Relaxed structures from a DFT study of interstitial O at the coincidence interface of tetragonal MoSi2(110) with TiN(001)

They can include metastable forms and reference structures, such as a clean host or a free molecule. Learned potentials proposed many of the starting structures, and made any amorphous part.

A periodic cell (Mo36N48OSi72Ti48), relaxed in r2SCAN with the first 42 atoms held:
205
Lattice="9.0347 0 0 -2.2909 11.755 0 0 0 22.8702" pbc="T T T"
N 0.234 2.967 19.016
N 0.354 5.9 19.038
N 3.402 5.889 19.049
N 6.381 5.885 19.012
N 0.542 8.801 19.038
N 3.549 8.817 19.012
N 6.528 8.812 19.049
N 0.661 11.735 19.016
Ti 1.741 4.432 19.087
Ti 7.868 4.49 19.138
Ti 1.939 7.335 19.089
Ti -1.043 7.367 19.089
Ti 2.062 10.212 19.138
Ti -0.845 10.27 19.087
N 3.169 2.986 19.243
N 6.285 2.974 19.232
Ti 4.832 4.366 19.161
Ti 5.098 10.336 19.161
N -2.274 11.716 19.243
N 3.646 11.728 19.232
Ti 4.453 1.367 19.298
Ti 7.768 1.58 19.298
Ti 4.965 7.351 19.362
Ti 1.593 1.473 19.489
Mo 2.753 3.388 21.63
Mo -1.858 11.313 21.63
Si 2.808 0.728 21.701
Si 0.378 2.219 21.701
Mo 7.155 3.436 21.716
Si 0.463 4.779 21.66
Si 2.681 6.054 21.713
Si 7.207 6.079 21.724
Si 2.723 8.623 21.724
Si 7.25 8.648 21.713
Si 0.433 9.923 21.66
Mo 2.775 11.266 21.716
Si 7.232 0.849 21.844
Si 4.989 2.098 21.844
Si 4.942 4.861 21.774
Si 4.988 9.841 21.774
Mo 0.448 7.351 21.876
Mo 4.965 7.351 21.97
Si 6.109 0.134 1.113
Si 1.586 0.153 1.053
Mo 3.844 1.45 1.087
Mo 8.387 1.479 1.087
Si 1.61 2.776 1.055
Si 6.121 2.796 1.114
Si -0.687 4.089 1.068
Si 3.819 4.064 1.066
Mo 1.581 5.352 1.121
Si -0.671 6.689 1.113
Si 1.574 7.991 1.113
Mo -0.678 9.33 1.119
Mo 3.831 9.329 1.149
Si 1.591 10.596 1.064
Si 6.118 10.618 1.063
Mo 6.105 5.354 1.151
Si 3.822 6.69 1.159
Si 6.115 7.99 1.159
Mo -1.814 11.262 3.345
Si 2.739 0.805 3.351
Si 7.265 0.814 3.355
Si 0.463 2.109 3.356
Si 4.973 2.1 3.352
Mo 2.724 3.404 3.353
Mo 7.248 3.406 3.361
Si 0.472 4.724 3.36
Si 4.983 4.727 3.363
Si 2.698 6.013 3.379
Si 7.222 6.022 3.375
Mo 0.455 7.331 3.379
Mo 4.971 7.332 3.389
Si 2.72 8.64 3.367
Si 7.246 8.648 3.371
Si 0.44 9.94 3.351
Si 4.959 9.938 3.354
Mo 2.697 11.263 3.357
Si 1.601 0.139 5.585
Si 6.117 0.138 5.601
Mo 8.383 1.448 5.61
Mo 3.855 1.453 5.609
Si 1.605 2.759 5.608
Si 6.123 2.765 5.601
Si 3.835 4.048 5.615
Si -0.673 4.06 5.61
Mo 1.597 5.352 5.636
Mo 6.109 5.362 5.623
Si -0.654 6.676 5.636
Si 3.857 6.675 5.648
Si 1.576 7.964 5.632
Si 6.092 7.967 5.633
Mo -0.674 9.286 5.623
Mo 3.837 9.286 5.609
Si 1.591 10.591 5.595
Si 6.113 10.599 5.584
Si 2.759 0.794 7.839
Mo 7.241 3.391 7.838
Si 4.954 9.924 7.793
Mo -1.796 11.26 7.833
Mo 2.705 11.261 7.835
Si 7.279 0.813 7.864
Si 0.444 2.1 7.896
Si 4.966 2.074 7.868
Mo 2.712 3.366 7.906
Si 0.482 4.706 7.903
Si 4.971 4.729 7.858
Si 7.237 6.008 7.898
Mo 0.479 7.292 7.885
Mo 4.98 7.318 7.884
Si 2.732 8.62 7.901
Si 7.267 8.607 7.903
Si 0.465 9.911 7.863
Si 2.702 5.994 7.954
Si 6.17 10.352 9.923
Si 1.705 0.041 10.027
Si 6.152 0.096 9.986
Si 6.079 2.821 9.994
Mo 6.093 5.343 10.006
Mo -0.58 9.241 10.042
Mo 3.896 9.32 9.996
Si 3.851 4.027 10.092
Si -0.745 4.115 10.078
Si 1.668 10.506 10.107
Mo 3.897 1.383 10.185
Mo 8.243 1.599 10.175
Si 1.617 2.637 10.155
Mo 1.59 5.257 10.204
Si -0.632 6.647 10.204
Si 3.845 6.737 10.199
Si 1.6 7.922 10.215
Si 6.166 7.87 10.25
O -2.182 11.614 10.967
Ti 0.268 3.007 12.545
N 4.539 1.454 12.624
Ti 3.134 2.959 12.623
Ti 3.643 11.686 12.619
N 7.64 1.523 12.663
Ti 6.325 3.069 12.674
N 1.78 4.514 12.694
Ti 3.398 5.872 12.704
Ti 6.414 5.991 12.706
N 1.567 1.47 12.849
N 4.778 4.401 12.828
N 7.837 4.454 12.81
Ti 0.34 5.918 12.827
N -1.074 7.371 12.847
N 1.968 7.39 12.837
Ti 0.53 8.827 12.818
Ti 3.516 8.774 12.751
Ti 6.545 8.852 12.794
N -0.91 10.277 12.801
N 2.1 10.284 12.801
Ti 0.677 11.751 12.777
Ti 9.018 0.022 12.932
N 4.964 7.365 12.891
N 5.16 10.345 12.881
Ti 4.62 1.505 14.839
N 6.2 2.949 14.847
N 0.184 2.96 14.842
N 3.195 2.957 14.843
N 3.373 5.882 14.849
N 3.001 0.029 14.854
N 6.008 0.037 14.864
Ti 1.608 1.53 14.862
Ti 7.593 1.495 14.876
Ti 1.789 4.425 14.892
Ti 4.792 4.404 14.861
Ti 7.783 4.394 14.866
N 0.361 5.89 14.861
N 6.379 5.881 14.852
Ti -1.071 7.352 14.914
Ti 1.967 7.37 14.908
Ti 4.958 7.361 14.872
N 0.53 8.837 14.862
N 3.548 8.84 14.858
N 6.545 8.84 14.882
Ti -0.888 10.294 14.935
Ti 2.152 10.329 14.886
Ti 5.095 10.309 14.921
N 9.027 0.027 14.958
Ti 0.005 0.043 17.012
Ti 3.01 0.047 16.995
N 1.598 1.486 17.037
Ti 0.175 2.912 17.017
Ti 3.189 2.929 17.031
Ti 6.217 2.937 17.034
N 1.789 4.415 17.003
N 4.79 4.398 17.047
N 7.805 4.411 17.027
Ti 0.36 5.878 16.961
Ti 3.418 5.904 17.021
Ti 6.361 5.892 17.016
N 1.955 7.346 17.016
N -1.063 7.361 17.022
N 4.963 7.352 17.029
Ti 0.537 8.83 16.971
Ti 3.552 8.814 17.012
Ti 6.509 8.806 17.02
N -0.893 10.298 17.036
N 2.128 10.306 17.035
Ti 6.001 0.035 17.077
N 4.605 1.488 17.061
N 7.613 1.478 17.083
N 5.132 10.316 17.067

A periodic cell (Mo36N48OSi72Ti48), relaxed in r2SCAN with the first 42 atoms held:
205
Lattice="9.0347 0 0 -2.2909 11.755 0 0 0 22.8702" pbc="T T T"
N 0.234 2.967 19.016
N 0.354 5.9 19.038
N 3.402 5.889 19.049
N 6.381 5.885 19.012
N 0.542 8.801 19.038
N 3.549 8.817 19.012
N 6.528 8.812 19.049
N 0.661 11.735 19.016
Ti 1.741 4.432 19.087
Ti 7.868 4.49 19.138
Ti 1.939 7.335 19.089
Ti -1.043 7.367 19.089
Ti 2.062 10.212 19.138
Ti -0.845 10.27 19.087
N 3.169 2.986 19.243
N 6.285 2.974 19.232
Ti 4.832 4.366 19.161
Ti 5.098 10.336 19.161
N -2.274 11.716 19.243
N 3.646 11.728 19.232
Ti 4.453 1.367 19.298
Ti 7.768 1.58 19.298
Ti 4.965 7.351 19.362
Ti 1.593 1.473 19.489
Mo 2.753 3.388 21.63
Mo -1.858 11.313 21.63
Si 2.808 0.728 21.701
Si 0.378 2.219 21.701
Mo 7.155 3.436 21.716
Si 0.463 4.779 21.66
Si 2.681 6.054 21.713
Si 7.207 6.079 21.724
Si 2.723 8.623 21.724
Si 7.25 8.648 21.713
Si 0.433 9.923 21.66
Mo 2.775 11.266 21.716
Si 7.232 0.849 21.844
Si 4.989 2.098 21.844
Si 4.942 4.861 21.774
Si 4.988 9.841 21.774
Mo 0.448 7.351 21.876
Mo 4.965 7.351 21.97
Si 6.109 0.137 1.114
Si 1.585 0.157 1.054
Mo 3.844 1.454 1.087
Mo 8.387 1.483 1.087
Si 1.61 2.78 1.054
Si 6.121 2.8 1.112
Si -0.685 4.094 1.066
Si 3.821 4.069 1.064
Mo 1.583 5.357 1.119
Si -0.669 6.696 1.115
Si 1.576 7.998 1.115
Mo -0.677 9.335 1.121
Si 1.591 10.599 1.067
Si 6.119 10.623 1.066
Mo 6.108 5.359 1.15
Si 3.824 6.697 1.161
Si 6.117 7.997 1.161
Mo 3.834 9.334 1.152
Si 2.737 0.81 3.348
Mo 2.727 3.415 3.349
Si 7.266 0.821 3.355
Si 0.466 2.116 3.351
Si 4.973 2.107 3.351
Mo 7.251 3.414 3.355
Si 0.475 4.736 3.355
Si 4.987 4.737 3.359
Si 2.702 6.027 3.375
Si 7.227 6.034 3.375
Mo 0.459 7.343 3.38
Mo 4.976 7.343 3.392
Si 2.725 8.652 3.377
Si 7.249 8.66 3.379
Si 0.441 9.949 3.36
Si 4.963 9.947 3.364
Mo -1.813 11.27 3.352
Mo 2.698 11.27 3.36
Si 1.601 0.148 5.603
Si 6.119 0.142 5.599
Mo 3.855 1.459 5.598
Mo 8.388 1.457 5.605
Si 1.609 2.769 5.597
Si 6.133 2.775 5.583
Si -0.664 4.071 5.595
Si 3.84 4.069 5.604
Mo 1.597 5.377 5.629
Mo 6.118 5.373 5.619
Si -0.651 6.698 5.636
Si 3.863 6.694 5.645
Si 1.58 7.986 5.639
Si 6.099 7.985 5.645
Mo -0.67 9.302 5.635
Mo 3.844 9.305 5.625
Si 1.591 10.603 5.612
Si 6.119 10.611 5.614
Si 7.294 0.803 7.841
Si 4.935 2.102 7.782
Mo 7.262 3.397 7.825
Si 2.754 0.794 7.888
Si 0.47 2.113 7.882
Mo 2.715 3.392 7.858
Si 0.494 4.739 7.875
Si 4.991 4.734 7.856
Si 2.713 6.024 7.942
Si 7.244 6.042 7.883
Mo 0.47 7.343 7.901
Mo 4.979 7.341 7.881
Si 2.728 8.644 7.911
Si 0.447 9.942 7.905
Si 4.981 9.921 7.861
Mo -1.786 11.268 7.88
Mo 2.708 11.274 7.85
Si 7.263 8.653 7.951
Si 6.128 2.54 9.837
Si 6.175 0.068 10.017
Si -0.646 4.124 10.027
Si 3.826 4.063 10.033
Mo 6.124 5.368 9.977
Mo 3.87 9.312 10.025
Si 1.581 0.209 10.135
Mo 3.913 1.427 10.124
Mo 8.385 1.432 10.113
Si 1.665 2.698 10.149
Mo 1.592 5.315 10.149
Si 1.66 10.555 10.101
Si 6.112 10.603 10.068
Si -0.642 6.687 10.216
Si 3.846 6.735 10.206
Si 6.146 7.882 10.193
Si 1.581 7.968 10.229
Mo -0.646 9.365 10.185
O 6.234 3.573 11.11
Ti 0.236 3.012 12.422
Ti 0.636 11.701 12.469
Ti 0.049 0.04 12.635
N 4.559 1.471 12.634
N 7.662 1.53 12.615
Ti 6.503 8.865 12.627
Ti 3.131 2.928 12.657
N 1.772 4.483 12.72
Ti 3.401 5.833 12.713
Ti 3.492 8.726 12.735
N -0.896 10.208 12.673
Ti 3.607 11.681 12.694
N 1.583 1.484 12.827
Ti 0.347 5.893 12.824
Ti 6.416 5.965 12.763
N 1.964 7.352 12.846
Ti 0.534 8.8 12.823
N 2.088 10.266 12.807
N 5.134 10.33 12.824
Ti 6.238 2.981 12.899
N 4.762 4.404 12.935
N 7.834 4.434 12.905
N -1.098 7.335 12.854
N 4.96 7.346 12.891
N 2.983 0.005 14.825
N 9.028 0.013 14.826
Ti 1.589 1.486 14.811
N 3.541 8.833 14.849
N 6.547 8.842 14.843
N 6.012 0.022 14.857
Ti 4.561 1.448 14.88
Ti 7.627 1.46 14.869
N 0.186 2.938 14.866
N 3.179 2.933 14.851
N 6.201 2.933 14.938
Ti 1.77 4.389 14.904
Ti 4.77 4.405 14.928
Ti 7.827 4.419 14.91
N 0.362 5.89 14.866
N 3.366 5.877 14.871
N 6.375 5.878 14.876
Ti 1.956 7.347 14.909
Ti -1.09 7.358 14.907
Ti 4.972 7.37 14.869
N 0.525 8.827 14.857
Ti -0.901 10.308 14.88
Ti 2.143 10.323 14.862
Ti 5.122 10.303 14.856
Ti 3.001 0.038 17.015
Ti 6.003 0.021 17.029
Ti 9.027 0.024 17.005
N 1.588 1.47 17.016
Ti 0.175 2.899 17.027
Ti 3.18 2.919 17.021
Ti 6.213 2.92 17.028
N 1.784 4.408 17.015
N 7.806 4.404 17.046
Ti 0.366 5.88 16.969
Ti 3.408 5.9 17.03
Ti 6.364 5.899 17.015
N 1.956 7.349 17.018
N -1.065 7.365 17.019
N 4.962 7.356 17.027
Ti 0.529 8.831 16.96
Ti 3.563 8.818 17.008
Ti 6.516 8.818 17.027
N -0.896 10.297 16.999
N 2.119 10.3 17.023
N 5.136 10.311 17.046
N 4.594 1.475 17.076
N 7.618 1.466 17.078
N 4.786 4.393 17.076

A periodic cell (Mo36N48OSi72Ti48), relaxed in r2SCAN with the first 42 atoms held:
205
Lattice="9.0347 0 0 -2.2909 11.755 0 0 0 22.8702" pbc="T T T"
N 0.234 2.967 19.016
N 0.354 5.9 19.038
N 3.402 5.889 19.049
N 6.381 5.885 19.012
N 0.542 8.801 19.038
N 3.549 8.817 19.012
N 6.528 8.812 19.049
N 0.661 11.735 19.016
Ti 1.741 4.432 19.087
Ti 7.868 4.49 19.138
Ti 1.939 7.335 19.089
Ti -1.043 7.367 19.089
Ti 2.062 10.212 19.138
Ti -0.845 10.27 19.087
N 3.169 2.986 19.243
N 6.285 2.974 19.232
Ti 4.832 4.366 19.161
Ti 5.098 10.336 19.161
N -2.274 11.716 19.243
N 3.646 11.728 19.232
Ti 4.453 1.367 19.298
Ti 7.768 1.58 19.298
Ti 4.965 7.351 19.362
Ti 1.593 1.473 19.489
Mo 2.753 3.388 21.63
Mo -1.858 11.313 21.63
Si 2.808 0.728 21.701
Si 0.378 2.219 21.701
Mo 7.155 3.436 21.716
Si 0.463 4.779 21.66
Si 2.681 6.054 21.713
Si 7.207 6.079 21.724
Si 2.723 8.623 21.724
Si 7.25 8.648 21.713
Si 0.433 9.923 21.66
Mo 2.775 11.266 21.716
Si 7.232 0.849 21.844
Si 4.989 2.098 21.844
Si 4.942 4.861 21.774
Si 4.988 9.841 21.774
Mo 0.448 7.351 21.876
Mo 4.965 7.351 21.97
Si 6.106 0.142 1.117
Si 1.583 0.161 1.058
Mo 3.841 1.458 1.092
Mo 8.384 1.486 1.092
Si 1.607 2.783 1.059
Si 6.118 2.803 1.117
Si -0.691 4.095 1.069
Si 3.817 4.072 1.068
Mo 1.579 5.36 1.125
Si -0.674 6.698 1.114
Si 1.572 8 1.114
Mo -0.68 9.338 1.124
Si 1.589 10.603 1.068
Si 6.117 10.627 1.066
Mo 6.103 5.362 1.155
Si 3.821 6.699 1.161
Si 6.113 8 1.161
Mo 3.83 9.337 1.154
Si 2.734 0.819 3.362
Si 7.26 0.829 3.362
Si 0.459 2.123 3.363
Si 4.967 2.113 3.364
Mo 2.72 3.42 3.363
Mo 7.244 3.42 3.368
Si 0.468 4.738 3.363
Si 4.98 4.74 3.365
Si 2.695 6.028 3.379
Si 7.218 6.036 3.376
Mo 0.451 7.347 3.383
Mo 4.969 7.347 3.397
Si 2.718 8.659 3.374
Si 7.242 8.666 3.378
Si 0.434 9.957 3.359
Si 4.957 9.956 3.36
Mo -1.817 11.276 3.359
Mo 2.692 11.277 3.367
Si 1.59 0.163 5.612
Si 6.108 0.156 5.607
Mo 3.85 1.472 5.625
Mo 8.378 1.471 5.621
Si 1.605 2.777 5.619
Si 6.121 2.781 5.61
Si -0.675 4.077 5.616
Si 3.834 4.068 5.622
Mo 1.589 5.382 5.649
Mo 6.11 5.378 5.629
Si -0.662 6.699 5.627
Si 3.855 6.699 5.643
Si 1.568 7.992 5.623
Si 6.089 7.995 5.643
Mo -0.681 9.308 5.643
Mo 3.831 9.313 5.621
Si 1.577 10.617 5.612
Si 6.104 10.626 5.611
Si 2.739 0.811 7.897
Si 7.258 0.833 7.87
Si 0.453 2.12 7.904
Si 4.965 2.1 7.875
Mo 2.725 3.394 7.911
Mo 7.258 3.396 7.863
Si 0.489 4.725 7.905
Si 4.992 4.749 7.865
Si 2.72 6.01 7.944
Si 7.233 6.051 7.872
Mo 0.455 7.338 7.904
Mo 4.98 7.345 7.876
Si 2.709 8.665 7.852
Si 7.236 8.676 7.939
Si 4.957 9.942 7.854
Si 0.412 9.96 7.909
Mo -1.83 11.303 7.873
Mo 2.681 11.289 7.856
Si 6.125 0.086 10.016
Si 6.097 2.838 10.017
Mo 6.166 5.39 9.992
Mo 3.797 9.294 9.984
Si 1.534 0.233 10.136
Si -0.692 4.059 10.1
Si 3.912 4.054 10.091
Si 1.785 7.802 10.079
Si 1.607 10.586 10.073
Si 6.037 10.64 10.063
Mo 3.925 1.426 10.207
Mo 8.296 1.484 10.201
Si 1.658 2.673 10.169
Mo 1.642 5.232 10.195
Si -0.584 6.546 10.18
Si 3.954 6.697 10.243
Si 6.1 7.998 10.191
Mo -0.78 9.525 10.179
O 0.328 8.008 11.052
Ti 0.279 3.009 12.471
Ti 0.04 0.017 12.634
N 4.524 1.43 12.594
N 7.689 1.524 12.591
Ti 3.121 2.945 12.551
Ti 3.569 11.632 12.646
Ti 0.628 11.702 12.555
Ti 6.358 3.071 12.65
N 1.784 4.509 12.71
Ti 6.416 5.979 12.737
N -0.906 10.21 12.717
N 1.587 1.474 12.82
N 4.775 4.387 12.827
N 7.854 4.456 12.818
Ti 3.379 5.857 12.768
Ti 3.522 8.734 12.769
Ti 6.534 8.843 12.794
N 2.081 10.249 12.813
N 5.146 10.32 12.823
Ti 0.341 5.903 12.874
N -1.116 7.34 12.936
N 1.992 7.359 12.923
N 4.97 7.354 12.883
Ti 0.559 8.815 12.886
N 2.994 0.013 14.821
N 6.014 0.032 14.833
N 9.028 0.015 14.828
Ti 1.588 1.476 14.806
Ti 4.596 1.484 14.798
Ti 7.618 1.475 14.812
N 0.191 2.941 14.831
N 3.188 2.936 14.829
N 6.203 2.921 14.834
Ti 1.787 4.388 14.913
Ti 4.809 4.386 14.87
Ti 7.779 4.376 14.868
N 0.362 5.878 14.879
N 3.378 5.863 14.871
N 6.376 5.862 14.86
Ti 4.959 7.345 14.885
N 0.532 8.824 14.891
N 3.553 8.838 14.863
N 6.544 8.839 14.88
Ti -0.888 10.317 14.913
Ti 2.152 10.325 14.88
Ti 5.123 10.323 14.878
Ti -1.098 7.332 14.954
Ti 1.984 7.358 14.951
Ti 0 0.032 17.008
Ti 3.012 0.046 17.009
Ti 6.01 0.033 17.025
N 1.594 1.475 17.008
N 4.602 1.479 17.045
N 7.617 1.469 17.048
Ti 0.174 2.899 17.015
Ti 3.185 2.915 17.025
Ti 6.211 2.92 17.022
N 1.788 4.402 17.01
N 4.789 4.384 17.049
N 7.807 4.397 17.03
Ti 0.362 5.867 16.97
Ti 3.422 5.889 17.02
Ti 6.36 5.885 17.014
N 1.958 7.343 17.034
N -1.065 7.358 17.036
N 4.964 7.35 17.038
Ti 0.53 8.834 16.971
Ti 3.565 8.815 17.01
Ti 6.508 8.81 17.018
N -0.894 10.299 17.014
N 2.124 10.305 17.032
N 5.136 10.317 17.051

A periodic cell (Mo36N48OSi72Ti48), relaxed in r2SCAN with the first 42 atoms held:
205
Lattice="9.0347 0 0 -2.2909 11.755 0 0 0 22.8702" pbc="T T T"
N 0.234 2.967 19.016
N 0.354 5.9 19.038
N 3.402 5.889 19.049
N 6.381 5.885 19.012
N 0.542 8.801 19.038
N 3.549 8.817 19.012
N 6.528 8.812 19.049
N 0.661 11.735 19.016
Ti 1.741 4.432 19.087
Ti 7.868 4.49 19.138
Ti 1.939 7.335 19.089
Ti -1.043 7.367 19.089
Ti 2.062 10.212 19.138
Ti -0.845 10.27 19.087
N 3.169 2.986 19.243
N 6.285 2.974 19.232
Ti 4.832 4.366 19.161
Ti 5.098 10.336 19.161
N -2.274 11.716 19.243
N 3.646 11.728 19.232
Ti 4.453 1.367 19.298
Ti 7.768 1.58 19.298
Ti 4.965 7.351 19.362
Ti 1.593 1.473 19.489
Mo 2.753 3.388 21.63
Mo -1.858 11.313 21.63
Si 2.808 0.728 21.701
Si 0.378 2.219 21.701
Mo 7.155 3.436 21.716
Si 0.463 4.779 21.66
Si 2.681 6.054 21.713
Si 7.207 6.079 21.724
Si 2.723 8.623 21.724
Si 7.25 8.648 21.713
Si 0.433 9.923 21.66
Mo 2.775 11.266 21.716
Si 7.232 0.849 21.844
Si 4.989 2.098 21.844
Si 4.942 4.861 21.774
Si 4.988 9.841 21.774
Mo 0.448 7.351 21.876
Mo 4.965 7.351 21.97
Si 6.103 0.144 1.117
Si 1.579 0.163 1.059
Mo 3.837 1.46 1.092
Mo 8.38 1.488 1.092
Si 1.603 2.785 1.058
Si 6.115 2.804 1.117
Si -0.694 4.098 1.068
Si 3.813 4.074 1.066
Mo 1.576 5.363 1.124
Si -0.676 6.701 1.114
Si 1.569 8.004 1.114
Mo -0.683 9.341 1.125
Si 1.586 10.606 1.069
Si 6.114 10.63 1.068
Mo 6.1 5.364 1.154
Si 3.817 6.702 1.161
Si 6.11 8.003 1.161
Mo 3.827 9.339 1.155
Si 2.727 0.823 3.363
Si 7.254 0.833 3.364
Si 0.453 2.127 3.362
Si 4.961 2.116 3.362
Mo 2.713 3.425 3.359
Mo 7.239 3.424 3.367
Si 0.461 4.744 3.359
Si 4.973 4.745 3.36
Si 2.688 6.035 3.379
Si 7.212 6.042 3.374
Mo 0.444 7.354 3.383
Mo 4.961 7.354 3.396
Si 2.712 8.664 3.376
Si 7.236 8.672 3.379
Si 0.427 9.963 3.363
Si 4.95 9.96 3.365
Mo -1.824 11.28 3.363
Mo 2.686 11.281 3.368
Si 1.581 0.168 5.62
Si 6.101 0.164 5.611
Mo 3.844 1.474 5.621
Mo 8.372 1.473 5.625
Si 1.597 2.783 5.612
Si 6.113 2.789 5.607
Si -0.681 4.083 5.612
Si 3.826 4.074 5.611
Mo 1.577 5.392 5.643
Mo 6.099 5.387 5.621
Si -0.672 6.708 5.623
Si 3.842 6.705 5.643
Si 1.557 8.001 5.627
Si 6.075 8.001 5.642
Mo -0.693 9.318 5.649
Mo 3.821 9.323 5.629
Si 1.571 10.623 5.616
Si 6.097 10.632 5.622
Si 2.733 0.824 7.904
Si 7.256 0.844 7.876
Si 0.447 2.133 7.897
Si 4.964 2.112 7.87
Mo 2.726 3.397 7.873
Mo 7.25 3.411 7.856
Si 0.484 4.741 7.91
Si 4.974 4.758 7.853
Si 2.695 6.025 7.94
Si 7.221 6.035 7.852
Mo 0.441 7.362 7.904
Mo 4.95 7.355 7.875
Si 2.697 8.649 7.872
Si 7.211 8.689 7.944
Si 0.407 9.975 7.905
Si 4.939 9.95 7.865
Mo -1.83 11.306 7.911
Mo 2.672 11.304 7.863
Si 6.124 0.106 10.018
Si 6.097 2.858 10.016
Mo 6.134 5.405 9.983
Mo 3.764 9.309 9.992
Si 1.653 2.71 10.135
Si -0.711 4.114 10.074
Si 3.895 4.059 10.062
Si -0.888 6.898 10.08
Si 1.588 10.641 10.1
Si 6.018 10.645 10.092
Si 1.529 0.271 10.17
Mo 3.925 1.459 10.201
Mo 8.297 1.519 10.207
Mo 1.677 5.173 10.181
Si 3.832 6.7 10.191
Si 5.976 8.002 10.243
Si 1.479 8.156 10.178
Mo -0.746 9.466 10.194
O 0.568 6.691 11.052
Ti 0.616 11.692 12.472
Ti 0.066 0.001 12.552
N 4.532 1.423 12.591
N 7.697 1.516 12.594
Ti 3.147 2.93 12.632
Ti 0.268 2.999 12.556
Ti 6.361 3.07 12.646
N 1.801 4.492 12.717
Ti 3.515 8.725 12.738
N -0.889 10.192 12.71
Ti 3.573 11.632 12.652
N 1.599 1.473 12.82
N 4.783 4.382 12.822
N 7.849 4.453 12.813
Ti 3.395 5.86 12.796
Ti 6.407 5.967 12.768
Ti 6.552 8.845 12.768
N 2.077 10.246 12.818
N 5.155 10.315 12.827
Ti 0.335 5.885 12.886
N -1.097 7.342 12.923
N 4.96 7.349 12.883
N 2.012 7.363 12.936
Ti 0.555 8.799 12.875
N -0.001 0.011 14.829
N 2.995 0.006 14.831
N 6.019 0.026 14.834
Ti 1.599 1.47 14.805
Ti 4.603 1.471 14.812
Ti 7.625 1.463 14.798
N 0.192 2.934 14.821
N 3.194 2.932 14.827
N 6.207 2.915 14.833
Ti 1.783 4.385 14.913
Ti 4.807 4.379 14.878
Ti 7.777 4.377 14.881
N 0.363 5.878 14.891
N 3.386 5.863 14.88
N 6.377 5.864 14.863
Ti 4.972 7.357 14.885
N 0.533 8.824 14.879
N 3.555 8.84 14.86
N 6.552 8.839 14.871
Ti -0.891 10.314 14.913
Ti 2.151 10.326 14.869
Ti 5.121 10.316 14.871
Ti -1.089 7.343 14.95
Ti 1.993 7.37 14.954
Ti 0.001 0.032 17.026
Ti 3.012 0.048 17.015
Ti 6.01 0.027 17.022
N 1.592 1.472 17.008
N 4.604 1.478 17.048
N 7.619 1.468 17.045
Ti 0.174 2.901 17.009
Ti 3.186 2.915 17.009
Ti 6.211 2.914 17.025
N 1.789 4.403 17.014
N 7.806 4.397 17.032
Ti 0.365 5.868 16.971
Ti 3.422 5.892 17.018
Ti 6.365 5.887 17.01
N 1.96 7.344 17.036
N -1.062 7.359 17.034
N 4.965 7.352 17.038
Ti 0.534 8.835 16.97
Ti 3.57 8.817 17.014
Ti 6.508 8.813 17.02
N -0.892 10.299 17.01
N 2.123 10.305 17.03
N 5.141 10.318 17.049
N 4.794 4.385 17.051
